Relaxed structures from a DFT study of NiAl (Pm-3m); under a constant hydrostatic pressure of 8 GPa, in shear on (110) along [001]

They can include metastable forms, forms that only their symmetry keeps from distorting, and reference structures, such as a clean host or a free molecule. Many lattices were held, and may come from another functional.

The crystal (NiAl), relaxed in r2SCAN with the lattice free, under a hydrostatic pressure of 8 GPa:
{"group": "Pm-3m", "cell": {"a": 2.821}, "sites": [["Al", "1b", 0.5, 0.5, 0.5], ["Ni", "1a", 0, 0, 0]]}

The crystal (NiAl), relaxed in r2SCAN with its shear strain held at 1.4% and its other strains free, under a hydrostatic pressure of 8 GPa:
{"group": "C2/m", "cell": {"a": 3.992, "b": 3.99, "c": 2.821, "beta": 90.8}, "sites": [["Al", "2d", 0, 0.5, 0.5], ["Ni", "2a", 0, 0, 0]]}

The crystal (NiAl), relaxed in r2SCAN with its shear strain held at 3.5% and its other strains free, under a hydrostatic pressure of 8 GPa:
{"group": "C2/m", "cell": {"a": 4.002, "b": 3.991, "c": 2.817, "beta": 92.0}, "sites": [["Al", "2d", 0, 0.5, 0.5], ["Ni", "2a", 0, 0, 0]]}

The crystal (NiAl), relaxed in r2SCAN with its shear strain held at 7% and its other strains free, under a hydrostatic pressure of 8 GPa:
{"group": "C2/m", "cell": {"a": 4.036, "b": 3.995, "c": 2.803, "beta": 93.97}, "sites": [["Al", "2d", 0, 0.5, 0.5], ["Ni", "2a", 0, 0, 0]]}

The crystal (NiAl), relaxed in r2SCAN with its shear strain held at 10.5% and its other strains free, under a hydrostatic pressure of 8 GPa:
{"group": "C2/m", "cell": {"a": 4.088, "b": 4.0, "c": 2.783, "beta": 95.88}, "sites": [["Al", "2d", 0, 0.5, 0.5], ["Ni", "2a", 0, 0, 0]]}

The crystal (NiAl), relaxed in r2SCAN with its shear strain held at 14% and its other strains free, under a hydrostatic pressure of 8 GPa:
{"group": "C2/m", "cell": {"a": 4.154, "b": 4.006, "c": 2.761, "beta": 97.73}, "sites": [["Al", "2d", 0, 0.5, 0.5], ["Ni", "2a", 0, 0, 0]]}

The crystal (NiAl), relaxed in r2SCAN with its shear strain held at 17.5% and its other strains free, under a hydrostatic pressure of 8 GPa:
{"group": "C2/m", "cell": {"a": 4.234, "b": 4.012, "c": 2.735, "beta": 99.49}, "sites": [["Al", "2d", 0, 0.5, 0.5], ["Ni", "2a", 0, 0, 0]]}

The crystal (NiAl), relaxed in r2SCAN with its shear strain held at 21% and its other strains free, under a hydrostatic pressure of 8 GPa:
{"group": "C2/m", "cell": {"a": 4.318, "b": 4.017, "c": 2.714, "beta": 101.19}, "sites": [["Al", "2d", 0, 0.5, 0.5], ["Ni", "2a", 0, 0, 0]]}

The crystal (NiAl), relaxed in r2SCAN with its shear strain held at 28% and its other strains free, under a hydrostatic pressure of 8 GPa:
{"group": "C2/m", "cell": {"a": 4.501, "b": 4.032, "c": 2.671, "beta": 104.37}, "sites": [["Al", "2d", 0, 0.5, 0.5], ["Ni", "2a", 0, 0, 0]]}

The crystal (NiAl), relaxed in r2SCAN with its shear strain held at 31.5% and its other strains free, under a hydrostatic pressure of 8 GPa:
{"group": "C2/m", "cell": {"a": 4.595, "b": 4.039, "c": 2.652, "beta": 105.88}, "sites": [["Al", "2d", 0, 0.5, 0.5], ["Ni", "2a", 0, 0, 0]]}

The crystal (NiAl), relaxed in r2SCAN with its shear strain held at 24.5% and its other strains free, under a hydrostatic pressure of 8 GPa:
{"group": "C2/m", "cell": {"a": 4.407, "b": 4.023, "c": 2.693, "beta": 102.82}, "sites": [["Al", "2d", 0, 0.5, 0.5], ["Ni", "2a", 0, 0, 0]]}

The crystal (NiAl), relaxed in PBEsol with the lattice free, under a hydrostatic pressure of 8 GPa:
{"group": "Pm-3m", "cell": {"a": 2.824}, "sites": [["Al", "1b", 0.5, 0.5, 0.5], ["Ni", "1a", 0, 0, 0]]}

The crystal (NiAl), relaxed in PBEsol with its shear strain held at 1.4% and its other strains free, under a hydrostatic pressure of 8 GPa:
{"group": "C2/m", "cell": {"a": 3.996, "b": 3.994, "c": 2.824, "beta": 90.8}, "sites": [["Al", "2d", 0, 0.5, 0.5], ["Ni", "2a", 0, 0, 0]]}

The crystal (NiAl), relaxed in PBEsol with its shear strain held at 3.5% and its other strains free, under a hydrostatic pressure of 8 GPa:
{"group": "C2/m", "cell": {"a": 4.006, "b": 3.995, "c": 2.819, "beta": 92.0}, "sites": [["Al", "2d", 0, 0.5, 0.5], ["Ni", "2a", 0, 0, 0]]}

The crystal (NiAl), relaxed in PBEsol with its shear strain held at 7% and its other strains free, under a hydrostatic pressure of 8 GPa:
{"group": "C2/m", "cell": {"a": 4.041, "b": 3.999, "c": 2.804, "beta": 93.97}, "sites": [["Al", "2d", 0, 0.5, 0.5], ["Ni", "2a", 0, 0, 0]]}

The crystal (NiAl), relaxed in PBEsol with its shear strain held at 10.5% and its other strains free, under a hydrostatic pressure of 8 GPa:
{"group": "C2/m", "cell": {"a": 4.096, "b": 4.005, "c": 2.783, "beta": 95.88}, "sites": [["Al", "2d", 0, 0.5, 0.5], ["Ni", "2a", 0, 0, 0]]}

The crystal (NiAl), relaxed in PBEsol with its shear strain held at 14% and its other strains free, under a hydrostatic pressure of 8 GPa:
{"group": "C2/m", "cell": {"a": 4.162, "b": 4.009, "c": 2.762, "beta": 97.72}, "sites": [["Al", "2d", 0, 0.5, 0.5], ["Ni", "2a", 0, 0, 0]]}

The crystal (NiAl), relaxed in PBEsol with its shear strain held at 17.5% and its other strains free, under a hydrostatic pressure of 8 GPa:
{"group": "C2/m", "cell": {"a": 4.241, "b": 4.014, "c": 2.738, "beta": 99.49}, "sites": [["Al", "2d", 0, 0.5, 0.5], ["Ni", "2a", 0, 0, 0]]}

The crystal (NiAl), relaxed in PBEsol with its shear strain held at 21% and its other strains free, under a hydrostatic pressure of 8 GPa:
{"group": "C2/m", "cell": {"a": 4.327, "b": 4.017, "c": 2.717, "beta": 101.18}, "sites": [["Al", "2d", 0, 0.5, 0.5], ["Ni", "2a", 0, 0, 0]]}

The crystal (NiAl), relaxed in PBEsol with its shear strain held at 28% and its other strains free, under a hydrostatic pressure of 8 GPa:
{"group": "C2/m", "cell": {"a": 4.51, "b": 4.027, "c": 2.677, "beta": 104.36}, "sites": [["Al", "2d", 0, 0.5, 0.5], ["Ni", "2a", 0, 0, 0]]}

The crystal (NiAl), relaxed in PBEsol with its shear strain held at 31.5% and its other strains free, under a hydrostatic pressure of 8 GPa:
{"group": "C2/m", "cell": {"a": 4.605, "b": 4.035, "c": 2.658, "beta": 105.86}, "sites": [["Al", "2d", 0, 0.5, 0.5], ["Ni", "2a", 0, 0, 0]]}

The crystal (NiAl), relaxed in PBEsol with its shear strain held at 24.5% and its other strains free, under a hydrostatic pressure of 8 GPa:
{"group": "C2/m", "cell": {"a": 4.416, "b": 4.022, "c": 2.696, "beta": 102.8}, "sites": [["Al", "2d", 0, 0.5, 0.5], ["Ni", "2a", 0, 0, 0]]}

The crystal (NiAl), relaxed in RPBE with the lattice free, under a hydrostatic pressure of 8 GPa:
{"group": "Pm-3m", "cell": {"a": 2.87}, "sites": [["Al", "1b", 0.5, 0.5, 0.5], ["Ni", "1a", 0, 0, 0]]}

The crystal (NiAl), relaxed in RPBE with its shear strain held at 1.4% and its other strains free, under a hydrostatic pressure of 8 GPa:
{"group": "C2/m", "cell": {"a": 4.06, "b": 4.058, "c": 2.869, "beta": 90.8}, "sites": [["Al", "2d", 0, 0.5, 0.5], ["Ni", "2a", 0, 0, 0]]}

The crystal (NiAl), relaxed in RPBE with its shear strain held at 3.5% and its other strains free, under a hydrostatic pressure of 8 GPa:
{"group": "C2/m", "cell": {"a": 4.071, "b": 4.058, "c": 2.865, "beta": 92.0}, "sites": [["Al", "2d", 0, 0.5, 0.5], ["Ni", "2a", 0, 0, 0]]}

The crystal (NiAl), relaxed in RPBE with its shear strain held at 7% and its other strains free, under a hydrostatic pressure of 8 GPa:
{"group": "C2/m", "cell": {"a": 4.106, "b": 4.062, "c": 2.85, "beta": 93.97}, "sites": [["Al", "2d", 0, 0.5, 0.5], ["Ni", "2a", 0, 0, 0]]}

The crystal (NiAl), relaxed in RPBE with its shear strain held at 10.5% and its other strains free, under a hydrostatic pressure of 8 GPa:
{"group": "C2/m", "cell": {"a": 4.162, "b": 4.069, "c": 2.828, "beta": 95.88}, "sites": [["Al", "2d", 0, 0.5, 0.5], ["Ni", "2a", 0, 0, 0]]}

The crystal (NiAl), relaxed in RPBE with its shear strain held at 14% and its other strains free, under a hydrostatic pressure of 8 GPa:
{"group": "C2/m", "cell": {"a": 4.23, "b": 4.073, "c": 2.807, "beta": 97.72}, "sites": [["Al", "2d", 0, 0.5, 0.5], ["Ni", "2a", 0, 0, 0]]}

The crystal (NiAl), relaxed in RPBE with its shear strain held at 17.5% and its other strains free, under a hydrostatic pressure of 8 GPa:
{"group": "C2/m", "cell": {"a": 4.311, "b": 4.079, "c": 2.783, "beta": 99.48}, "sites": [["Al", "2d", 0, 0.5, 0.5], ["Ni", "2a", 0, 0, 0]]}

The crystal (NiAl), relaxed in RPBE with its shear strain held at 21% and its other strains free, under a hydrostatic pressure of 8 GPa:
{"group": "C2/m", "cell": {"a": 4.399, "b": 4.082, "c": 2.761, "beta": 101.17}, "sites": [["Al", "2d", 0, 0.5, 0.5], ["Ni", "2a", 0, 0, 0]]}

The crystal (NiAl), relaxed in RPBE with its shear strain held at 28% and its other strains free, under a hydrostatic pressure of 8 GPa:
{"group": "C2/m", "cell": {"a": 4.588, "b": 4.092, "c": 2.721, "beta": 104.34}, "sites": [["Al", "2d", 0, 0.5, 0.5], ["Ni", "2a", 0, 0, 0]]}

The crystal (NiAl), relaxed in RPBE with its shear strain held at 31.5% and its other strains free, under a hydrostatic pressure of 8 GPa:
{"group": "C2/m", "cell": {"a": 4.685, "b": 4.1, "c": 2.701, "beta": 105.83}, "sites": [["Al", "2d", 0, 0.5, 0.5], ["Ni", "2a", 0, 0, 0]]}

The crystal (NiAl), relaxed in RPBE with its shear strain held at 24.5% and its other strains free, under a hydrostatic pressure of 8 GPa:
{"group": "C2/m", "cell": {"a": 4.492, "b": 4.086, "c": 2.74, "beta": 102.79}, "sites": [["Al", "2d", 0, 0.5, 0.5], ["Ni", "2a", 0, 0, 0]]}
